Relaxed surfaces of AuAl2 (Fm-3m)

Miller indices refer to the conventional cell with roughly a = 6.0 Å. A slab's termination, or an adsorbate's site, needn't be the most stable one. Unless it was free, the lattice is the bulk crystal's, which may come from another functional.

A (111) slab (10 Al and 5 Au atoms), relaxed in PBEsol:
15
Lattice="4.2448 0 0 -2.1224 3.6761 0 0 0 29.8163" pbc="T T F"
Al 2.122 1.225 7.24
Au 0 0 7.946
Al 0 2.451 8.825
Al 0 0 10.542
Au 0 2.451 11.448
Al 2.122 1.225 12.293
Al 0 2.451 14.045
Au 2.122 1.225 14.908
Al 0 0 15.771
Al 2.122 1.225 17.523
Au 0 0 18.368
Al 0 2.451 19.274
Al 0 0 20.991
Au 0 2.451 21.87
Al 2.122 1.225 22.576

A (331) slab (20 Al and 10 Au atoms), relaxed in PBEsol:
30
Lattice="4.2448 0 0 2.1224 9.2513 0 0 0 27.3033" pbc="T T F"
Al 2.116 1.292 7.429
Au 2.115 9.143 7.607
Al 4.238 7.668 7.808
Al 4.237 4.914 8.453
Au 2.116 3.481 8.78
Al 4.24 2.045 9.129
Al 2.118 8.221 9.955
Au 4.242 6.804 10.299
Al 2.12 5.339 10.567
Al 2.121 2.46 11.208
Au 4.245 1.018 11.547
Al 4.246 8.827 11.93
Al 4.244 5.805 12.664
Au 2.123 4.355 12.992
Al 4.246 2.904 13.327
Al 4.244 0.018 13.976
Au 4.245 7.817 14.311
Al 2.123 6.367 14.64
Al 2.122 3.346 15.373
Au 4.245 1.904 15.757
Al 2.124 0.461 16.095
Al 4.247 6.834 16.736
Au 2.126 5.369 17.004
Al 4.25 3.951 17.349
Al 4.25 0.877 18.175
Au 4.251 8.692 18.523
Al 2.13 7.259 18.85
Al 2.129 4.504 19.495
Au 4.252 3.03 19.696
Al 2.129 1.63 19.874

A (110) slab (14 Al and 7 Au atoms), relaxed in PBEsol:
21
Lattice="4.2448 0 0 0 6.003 0 0 0 26.9543" pbc="T T F"
Al 2.122 1.479 7.14
Al 2.122 4.524 7.14
Au 0 0 7.161
Al 0 1.516 9.239
Al 0 4.487 9.239
Au 2.122 3.002 9.258
Au 0 0 11.348
Al 2.122 1.483 11.366
Al 2.122 4.52 11.366
Al 0 1.498 13.477
Au 2.122 3.002 13.477
Al 0 4.505 13.477
Au 0 0 15.606
Al 2.122 1.483 15.588
Al 2.122 4.52 15.588
Al 0 1.516 17.716
Au 2.122 3.002 17.697
Al 0 4.487 17.716
Au 0 0 19.793
Al 2.122 1.479 19.815
Al 2.122 4.524 19.815

A (100) slab (20 Al and 10 Au atoms), relaxed in PBEsol:
30
Lattice="6.003 0 0 0 6.003 0 0 0 29.2275" pbc="T T F"
Au 0 0 7.508
Al 1.605 1.614 8.59
Al 4.398 1.614 8.59
Al 1.605 4.389 8.59
Al 4.398 4.389 8.59
Au 3.002 0 10.103
Au 0 3.002 10.13
Al 1.503 1.496 11.595
Al 4.5 1.496 11.595
Al 1.503 4.507 11.595
Al 4.5 4.507 11.595
Au 0 0 13.111
Au 3.002 3.002 13.102
Al 1.507 1.501 14.614
Al 4.496 1.501 14.614
Al 1.507 4.502 14.614
Al 4.496 4.502 14.614
Au 3.002 0 16.126
Au 0 3.002 16.117
Al 1.503 1.505 17.633
Al 4.5 1.505 17.633
Al 1.503 4.498 17.633
Al 4.5 4.498 17.633
Au 0 0 19.097
Au 3.002 3.002 19.124
Al 1.605 1.387 20.638
Al 4.398 1.387 20.638
Al 1.605 4.616 20.638
Al 4.398 4.616 20.638
Au 0 3.002 21.72
